Relaxed structures from a DFT study of gaseous ZrS; name: zirconium monosulfide

They can include metastable forms and fragments. An ion may have rearranged or come apart. Learned potentials proposed many of the starting structures.

The neutral form of ZrS (1 S and 1 Zr atoms, singlet), relaxed in ωB97X-D3(BJ):
2
pbc="F F F"
Zr 0.679 0.825 0.121
S -0.679 -0.825 -0.121

The cation of ZrS (1 S and 1 Zr atoms, charge +1, doublet), relaxed in ωB97X-D3(BJ):
2
pbc="F F F"
Zr 0.684 0.808 0.09
S -0.684 -0.808 -0.09

The anion of ZrS (1 S and 1 Zr atoms, charge -1, doublet), relaxed in ωB97X-D3(BJ):
2
pbc="F F F"
Zr 0.733 0.836 0.098
S -0.733 -0.836 -0.098
